Relaxed structures from a DFT study of interstitial Cr at the 30° Shockley partial in Si (Fd-3m)

They can include metastable forms and reference structures, such as a clean host or a free molecule. Learned potentials proposed many of the starting structures, and made any amorphous part.

The defect in the dipole's cell (CrSi576, charge +1, net moment 5 μB), relaxed in r2SCAN:
577
Lattice="20.5541 -18.8822 0.9265 19.5229 18.8822 -0.7957 0 0 15.3992" pbc="T T T"
Si 11.996 9.028 -0.32
Si 27.568 9.825 -0.265
Si 16.501 5.888 -0.151
Si 25.383 6.672 -0.177
Si 25.363 9.02 -0.185
Si 14.235 9.808 -0.202
Si 14.262 12.175 -0.181
Si 16.549 3.532 -0.086
Si 23.224 3.534 -0.075
Si 23.173 5.886 -0.126
Si 18.726 6.668 -0.124
Si 18.708 9.024 -0.138
Si 20.932 9.806 -0.134
Si 20.941 12.163 -0.104
Si 23.16 12.948 -0.131
Si 16.505 12.952 -0.114
Si 23.195 15.304 -0.065
Si 21.017 2.743 -0.048
Si 16.566 15.311 -0.044
Si 18.807 16.106 -0.017
Si 12.379 -0.412 0.139
Si 18.911 -0.397 0.08
Si 14.55 0.389 0.067
Si 21.114 0.39 0.058
Si 12.421 -2.779 0.265
Si 28.096 -6.662 0.395
Si 10.288 -6.036 0.435
Si 10.284 -3.728 0.436
Si 30.338 -3.448 0.433
Si 30.327 -5.836 0.501
Si 8.049 -6.726 0.555
Si 5.878 -2.775 0.671
Si 32.606 -2.712 0.829
Si 5.952 -0.394 0.849
Si 3.788 0.407 0.941
Si 39.554 -0.408 1.067
Si 37.365 0.399 1.119
Si 4.064 2.761 1.163
Si 6.332 3.525 1.243
Si 32.823 -0.372 1.28
Si 6.376 5.89 1.317
Si 33.116 3.611 1.432
Si 33.134 5.949 1.479
Si 8.628 6.634 1.515
Si 28.702 6.718 1.608
Si 28.689 9.056 1.631
Si 10.881 9.837 1.58
Si 9.186 -0.626 1.716
Si 10.95 2.692 1.68
Si 30.907 2.877 1.65
Si 13.137 5.878 1.68
Si 26.506 5.9 1.736
Si 15.36 9.029 1.737
Si 13.173 3.515 1.761
Si 26.548 3.547 1.786
Si 19.843 5.882 1.81
Si 15.368 6.667 1.758
Si 22.06 6.665 1.8
Si 22.039 9.017 1.787
Si 17.592 9.809 1.784
Si 24.255 9.799 1.75
Si 24.255 12.147 1.775
Si 17.61 12.168 1.813
Si 19.839 12.953 1.83
Si 28.822 -0.356 1.939
Si 24.472 0.397 1.934
Si 17.678 2.745 1.862
Si 24.349 2.751 1.85
Si 19.895 3.528 1.866
Si 19.89 15.31 1.902
Si 22.115 16.106 1.884
Si 15.595 -0.4 2.041
Si 22.268 -0.396 1.974
Si 11.246 0.366 2.036
Si 17.799 0.392 2.002
Si 17.966 -16.115 2.096
Si 20.192 -15.32 2.078
Si 20.172 -3.536 2.112
Si 26.84 -3.495 2.13
Si 15.723 -2.753 2.127
Si 22.388 -2.748 2.115
Si 20.239 -12.963 2.15
Si 15.823 -12.157 2.204
Si 22.469 -12.181 2.167
Si 15.821 -9.808 2.229
Si 22.482 -9.821 2.196
Si 18.037 -9.026 2.192
Si 24.716 -9.044 2.24
Si 18.013 -6.673 2.179
Si 24.694 -6.68 2.224
Si 13.57 -5.906 2.242
Si 20.229 -5.89 2.168
Si 13.525 -3.553 2.192
Si 11.388 -9.065 2.348
Si 26.927 -5.902 2.282
Si 9.17 -2.885 2.328
Si 29.133 -2.679 2.268
Si 30.894 0.616 2.259
Si 29.211 -9.866 2.386
Si 11.375 -6.727 2.371
Si 31.456 -6.661 2.455
Si 6.943 -5.957 2.5
Si 6.961 -3.619 2.546
Si 33.707 -5.907 2.664
Si 33.762 -3.543 2.726
Si 7.256 0.363 2.698
Si 36.027 -2.771 2.816
Si 2.717 -0.408 2.86
Si 0.527 0.398 2.912
Si 36.295 -0.416 3.038
Si 34.132 0.39 3.125
Si 7.478 2.704 3.151
Si 34.202 2.77 3.307
Si 32.029 6.718 3.424
Si 9.748 3.429 3.536
Si 29.795 3.719 3.543
Si 9.756 5.82 3.477
Si 29.789 6.027 3.544
Si 11.998 9.027 3.533
Si 11.99 6.646 3.578
Si 27.583 9.81 3.584
Si 14.317 2.736 3.728
Si 27.654 2.778 3.713
Si 16.495 5.884 3.7
Si 23.183 5.884 3.722
Si 18.721 6.666 3.727
Si 25.393 6.675 3.67
Si 18.708 9.023 3.711
Si 25.369 9.024 3.664
Si 14.235 9.812 3.651
Si 20.932 9.807 3.715
Si 14.259 12.181 3.677
Si 20.947 12.164 3.743
Si 23.169 12.95 3.716
Si 16.5 12.954 3.742
Si 27.695 0.412 3.84
Si 21.025 2.744 3.8
Si 16.542 3.526 3.766
Si 23.233 3.531 3.774
Si 16.553 15.313 3.819
Si 23.217 15.308 3.78
Si 18.793 16.107 3.841
Si 18.953 -0.395 3.918
Si 25.524 -0.386 3.908
Si 14.437 0.386 3.948
Si 21.156 0.392 3.897
Si 21.275 -16.117 3.997
Si 16.887 -15.312 4.045
Si 23.517 -15.327 4.022
Si 19.052 -2.748 4.026
Si 12.225 -0.43 4.046
Si 16.918 -12.956 4.111
Si 23.571 -12.969 4.095
Si 19.138 -12.172 4.085
Si 19.143 -9.816 4.114
Si 21.367 -9.035 4.118
Si 21.342 -6.679 4.103
Si 16.901 -5.892 4.105
Si 23.566 -5.9 4.131
Cr 28.112 -4.281 4.149
Si 16.845 -3.539 4.052
Si 23.512 -3.546 4.063
Si 12.414 -2.776 4.123
Si 25.724 -2.733 4.098
Si 25.814 -12.202 4.161
Si 12.509 -9.833 4.244
Si 25.824 -9.836 4.182
Si 14.713 -9.029 4.164
Si 14.692 -6.68 4.155
Si 28.083 -9.125 4.301
Si 28.094 -6.769 4.261
Si 10.245 -5.915 4.292
Si 10.224 -3.555 4.3
Si 30.451 -3.407 4.286
Si 8.046 -6.726 4.407
Si 30.357 -5.851 4.354
Si 5.919 -2.794 4.513
Si 6.132 -0.432 4.636
Si 32.712 -2.712 4.672
Si 3.925 0.389 4.745
Si 30.939 0.613 4.713
Si 33 -0.379 5.033
Si 39.494 -0.407 4.958
Si 37.303 0.398 5.023
Si 4.083 2.753 5.003
Si 6.346 3.514 5.078
Si 6.384 5.882 5.162
Si 33.136 3.614 5.255
Si 33.141 5.952 5.325
Si 30.935 2.866 5.373
Si 8.633 6.63 5.367
Si 10.881 9.837 5.43
Si 10.922 2.678 5.545
Si 13.128 5.867 5.534
Si 28.698 6.722 5.507
Si 28.688 9.059 5.505
Si 13.158 3.5 5.616
Si 26.541 3.549 5.639
Si 26.5 5.901 5.594
Si 15.362 6.66 5.609
Si 22.062 6.664 5.645
Si 15.358 9.023 5.586
Si 22.038 9.017 5.635
Si 17.592 9.804 5.633
Si 24.254 9.797 5.599
Si 24.251 12.145 5.63
Si 28.988 -0.349 5.687
Si 17.683 2.746 5.708
Si 24.344 2.749 5.708
Si 19.898 3.529 5.713
Si 19.845 5.883 5.657
Si 17.614 12.163 5.661
Si 19.844 12.951 5.676
Si 19.898 15.309 5.745
Si 22.125 16.106 5.724
Si 15.63 -0.4 5.845
Si 17.825 0.394 5.823
Si 24.437 0.394 5.831
Si 20.184 -15.319 5.936
Si 22.242 -0.398 5.854
Si 17.956 -16.114 5.956
Si 20.235 -12.961 6.004
Si 22.465 -12.176 6.021
Si 22.483 -9.816 6.047
Si 18.038 -9.025 6.044
Si 18.01 -6.673 6.033
Si 20.227 -5.891 6.022
Si 13.532 -3.557 6.04
Si 20.169 -3.537 5.964
Si 15.728 -2.754 5.969
Si 22.383 -2.75 5.969
Si 11.088 0.346 5.987
Si 15.827 -12.154 6.05
Si 15.822 -9.806 6.08
Si 24.719 -9.038 6.099
Si 24.706 -6.673 6.067
Si 13.575 -5.909 6.085
Si 26.87 -3.476 6.142
Si 29.17 -2.677 6.147
Si 11.388 -9.068 6.174
Si 11.379 -6.731 6.172
Si 26.944 -5.891 6.159
Si 29.212 -9.871 6.268
Si 31.453 -6.66 6.332
Si 9.143 -2.875 6.305
Si 6.937 -5.96 6.354
Si 6.943 -3.623 6.425
Si 33.701 -5.902 6.524
Si 33.754 -3.536 6.627
Si 36.011 -2.762 6.683
Si 2.779 -0.406 6.657
Si 0.587 0.398 6.722
Si 7.09 0.392 6.651
Si 36.16 -0.397 6.937
Si 9.141 -0.623 6.961
Si 7.448 2.721 7.022
Si 33.955 0.429 7.052
Si 34.162 2.79 7.169
Si 9.749 5.823 7.336
Si 32.031 6.717 7.272
Si 9.733 3.436 7.394
Si 29.853 3.545 7.379
Si 29.832 5.907 7.386
Si 11.985 6.647 7.429
Si 11.997 9.027 7.384
Si 27.568 9.824 7.434
Si 16.5 5.888 7.548
Si 25.383 6.671 7.523
Si 25.363 9.02 7.515
Si 14.236 9.808 7.499
Si 14.265 12.174 7.524
Si 27.854 0.421 7.634
Si 14.33 2.736 7.574
Si 27.662 2.768 7.555
Si 16.549 3.532 7.613
Si 23.225 3.532 7.625
Si 23.173 5.885 7.573
Si 18.726 6.668 7.576
Si 18.708 9.024 7.562
Si 20.932 9.807 7.565
Si 20.941 12.163 7.595
Si 23.16 12.948 7.568
Si 16.506 12.952 7.586
Si 23.195 15.304 7.635
Si 25.634 -0.375 7.732
Si 21.017 2.743 7.651
Si 16.569 15.311 7.665
Si 18.809 16.107 7.686
Si 21.29 -16.116 7.84
Si 12.379 -0.412 7.839
Si 18.911 -0.397 7.78
Si 14.55 0.389 7.766
Si 21.114 0.389 7.759
Si 16.866 -15.315 7.901
Si 23.53 -15.326 7.862
Si 23.58 -12.966 7.94
Si 19.132 -12.174 7.937
Si 16.837 -3.537 7.903
Si 23.508 -3.54 7.915
Si 19.044 -2.749 7.878
Si 16.91 -12.958 7.964
Si 25.823 -12.197 8.006
Si 19.144 -9.817 7.964
Si 25.844 -9.828 8.032
Si 14.707 -9.033 8.015
Si 21.368 -9.034 7.97
Si 14.681 -6.683 8.008
Si 21.351 -6.676 7.952
Si 16.891 -5.891 7.957
Si 23.579 -5.896 7.982
Si 12.421 -2.779 7.965
Si 25.718 -2.718 8.012
Si 12.494 -9.819 8.094
Si 28.098 -6.663 8.109
Si 10.288 -6.036 8.135
Si 10.283 -3.728 8.135
Si 28.082 -9.046 8.151
Si 30.329 -5.839 8.212
Si 30.34 -3.451 8.153
Si 8.049 -6.727 8.255
Si 5.878 -2.775 8.371
Si 32.607 -2.711 8.536
Si 5.952 -0.394 8.549
Si 3.788 0.408 8.641
Si 39.555 -0.407 8.768
Si 37.366 0.399 8.822
Si 4.064 2.763 8.863
Si 6.333 3.527 8.943
Si 32.824 -0.37 8.984
Si 6.377 5.892 9.019
Si 33.117 3.612 9.135
Si 33.134 5.95 9.18
Si 8.626 6.645 9.218
Si 28.702 6.718 9.307
Si 28.689 9.056 9.33
Si 10.878 9.838 9.28
Si 9.185 -0.626 9.416
Si 10.95 2.691 9.381
Si 30.909 2.877 9.351
Si 13.137 5.879 9.381
Si 26.506 5.898 9.435
Si 15.36 9.029 9.438
Si 24.255 9.799 9.449
Si 13.173 3.515 9.461
Si 26.549 3.545 9.486
Si 19.843 5.882 9.509
Si 15.368 6.667 9.458
Si 22.059 6.666 9.498
Si 22.039 9.018 9.486
Si 17.592 9.809 9.484
Si 24.255 12.148 9.475
Si 17.61 12.168 9.514
Si 19.839 12.953 9.53
Si 28.834 -0.374 9.643
Si 24.472 0.4 9.641
Si 17.678 2.745 9.561
Si 24.348 2.753 9.551
Si 19.895 3.528 9.565
Si 19.891 15.309 9.603
Si 22.116 16.106 9.584
Si 15.594 -0.4 9.74
Si 22.269 -0.397 9.674
Si 11.246 0.365 9.737
Si 17.799 0.393 9.701
Si 17.966 -16.114 9.797
Si 20.192 -15.319 9.779
Si 20.169 -3.536 9.812
Si 15.722 -2.753 9.826
Si 22.384 -2.749 9.821
Si 20.24 -12.963 9.851
Si 15.823 -12.156 9.904
Si 22.469 -12.18 9.867
Si 15.821 -9.808 9.929
Si 22.485 -9.821 9.896
Si 18.037 -9.026 9.892
Si 24.717 -9.043 9.944
Si 18.013 -6.673 9.878
Si 24.706 -6.681 9.923
Si 13.57 -5.906 9.942
Si 20.23 -5.89 9.869
Si 13.525 -3.553 9.891
Si 26.91 -3.531 9.932
Si 11.388 -9.065 10.048
Si 26.937 -5.894 10.001
Si 9.17 -2.885 10.027
Si 29.13 -2.699 10
Si 30.894 0.618 9.963
Si 29.203 -9.854 10.104
Si 11.375 -6.727 10.07
Si 31.457 -6.662 10.169
Si 6.943 -5.957 10.199
Si 6.962 -3.619 10.246
Si 33.705 -5.904 10.364
Si 33.751 -3.54 10.442
Si 7.257 0.364 10.397
Si 36.018 -2.772 10.519
Si 2.718 -0.407 10.56
Si 0.528 0.399 10.613
Si 36.293 -0.417 10.74
Si 34.129 0.385 10.832
Si 7.478 2.704 10.851
Si 34.201 2.766 11.009
Si 32.029 6.718 11.124
Si 9.748 3.431 11.236
Si 29.793 3.72 11.242
Si 9.754 5.823 11.177
Si 29.789 6.028 11.243
Si 11.995 9.028 11.233
Si 11.989 6.648 11.278
Si 27.583 9.81 11.284
Si 14.317 2.736 11.427
Si 27.655 2.773 11.412
Si 16.495 5.884 11.399
Si 23.182 5.887 11.421
Si 18.721 6.666 11.426
Si 25.394 6.675 11.369
Si 18.708 9.023 11.411
Si 25.369 9.025 11.363
Si 14.233 9.813 11.351
Si 20.932 9.807 11.415
Si 14.257 12.182 11.376
Si 20.947 12.164 11.443
Si 23.169 12.95 11.416
Si 16.499 12.955 11.442
Si 27.697 0.406 11.537
Si 21.024 2.745 11.499
Si 16.543 3.526 11.466
Si 23.231 3.535 11.472
Si 16.551 15.314 11.519
Si 23.218 15.308 11.48
Si 18.791 16.107 11.541
Si 18.952 -0.394 11.617
Si 25.524 -0.393 11.609
Si 14.437 0.386 11.648
Si 21.155 0.393 11.595
Si 21.277 -16.116 11.697
Si 16.885 -15.313 11.745
Si 23.519 -15.323 11.722
Si 19.048 -2.748 11.725
Si 12.225 -0.431 11.746
Si 16.918 -12.957 11.811
Si 23.575 -12.964 11.795
Si 19.137 -12.172 11.784
Si 19.144 -9.816 11.813
Si 21.367 -9.034 11.817
Si 21.347 -6.678 11.802
Si 16.901 -5.892 11.804
Si 23.572 -5.899 11.83
Si 16.842 -3.54 11.751
Si 23.519 -3.543 11.763
Si 12.415 -2.776 11.822
Si 25.737 -2.741 11.803
Si 25.817 -12.19 11.861
Si 12.509 -9.833 11.944
Si 25.843 -9.823 11.882
Si 14.713 -9.028 11.864
Si 14.691 -6.68 11.855
Si 28.083 -9.043 11.999
Si 28.095 -6.663 11.951
Si 10.245 -5.915 11.992
Si 10.225 -3.555 11.999
Si 30.35 -3.452 11.986
Si 8.046 -6.726 12.107
Si 30.332 -5.84 12.05
Si 5.92 -2.793 12.213
Si 6.133 -0.431 12.336
Si 32.633 -2.731 12.361
Si 3.926 0.39 12.445
Si 30.939 0.615 12.417
Si 32.988 -0.401 12.729
Si 39.494 -0.407 12.658
Si 37.302 0.397 12.723
Si 4.084 2.754 12.702
Si 6.347 3.517 12.776
Si 6.385 5.886 12.859
Si 33.135 3.615 12.954
Si 33.141 5.952 13.024
Si 30.934 2.867 13.072
Si 8.631 6.643 13.063
Si 10.876 9.841 13.129
Si 10.923 2.678 13.243
Si 13.128 5.868 13.233
Si 28.698 6.723 13.206
Si 28.688 9.059 13.205
Si 13.158 3.5 13.315
Si 26.541 3.551 13.335
Si 26.5 5.903 13.292
Si 15.362 6.66 13.308
Si 22.061 6.665 13.345
Si 15.358 9.023 13.284
Si 22.038 9.017 13.335
Si 17.591 9.804 13.332
Si 24.254 9.797 13.299
Si 24.251 12.145 13.329
Si 28.99 -0.353 13.388
Si 17.683 2.746 13.407
Si 24.342 2.755 13.405
Si 19.898 3.529 13.413
Si 19.845 5.883 13.357
Si 17.614 12.163 13.36
Si 19.843 12.951 13.376
Si 19.898 15.308 13.443
Si 22.126 16.106 13.423
Si 15.63 -0.4 13.545
Si 17.825 0.394 13.523
Si 24.434 0.403 13.521
Si 20.184 -15.319 13.636
Si 22.241 -0.398 13.552
Si 17.955 -16.116 13.656
Si 20.235 -12.961 13.703
Si 15.827 -12.154 13.749
Si 22.465 -12.175 13.72
Si 22.484 -9.816 13.746
Si 18.037 -9.026 13.743
Si 18.011 -6.673 13.732
Si 20.227 -5.891 13.72
Si 13.532 -3.557 13.74
Si 20.164 -3.537 13.661
Si 26.925 -3.515 13.746
Si 15.728 -2.754 13.669
Si 22.376 -2.75 13.66
Si 11.089 0.346 13.686
Si 15.822 -9.806 13.779
Si 24.718 -9.037 13.793
Si 24.712 -6.674 13.768
Si 13.575 -5.909 13.784
Si 26.945 -5.882 13.842
Si 29.156 -2.684 13.829
Si 29.204 -9.855 13.949
Si 11.388 -9.067 13.873
Si 11.379 -6.731 13.871
Si 31.45 -6.658 14.015
Si 9.144 -2.875 14.005
Si 6.937 -5.96 14.054
Si 6.944 -3.623 14.125
Si 33.695 -5.898 14.221
Si 33.736 -3.53 14.304
Si 35.998 -2.763 14.378
Si 2.78 -0.406 14.356
Si 0.587 0.398 14.421
Si 7.091 0.392 14.35
Si 36.156 -0.4 14.635
Si 9.141 -0.623 14.66
Si 33.949 0.423 14.742
Si 7.448 2.721 14.72
Si 34.16 2.785 14.866
Si 9.748 5.824 15.027
Si 32.031 6.718 14.971
Si 9.733 3.436 15.091
Si 29.852 3.547 15.077
Si 29.832 5.908 15.086
Si 11.985 6.647 15.128
Si 27.847 0.428 15.322
Si 14.331 2.736 15.273
Si 27.66 2.774 15.253
Si 25.629 -0.369 15.419
Si 21.29 -16.116 15.539
Si 16.863 -15.317 15.599
Si 23.53 -15.325 15.561
Si 23.58 -12.966 15.638
Si 19.131 -12.174 15.636
Si 16.837 -3.537 15.603
Si 23.504 -3.54 15.603
Si 19.044 -2.749 15.577
Si 25.713 -2.719 15.582
Si 16.909 -12.959 15.663
Si 25.823 -12.197 15.704
Si 19.143 -9.817 15.663
Si 25.843 -9.827 15.727
Si 14.707 -9.033 15.714
Si 21.367 -9.034 15.667
Si 14.681 -6.683 15.708
Si 21.349 -6.677 15.651
Si 16.891 -5.891 15.656
Si 23.576 -5.896 15.674
Si 12.494 -9.818 15.794
Si 28.081 -9.045 15.845
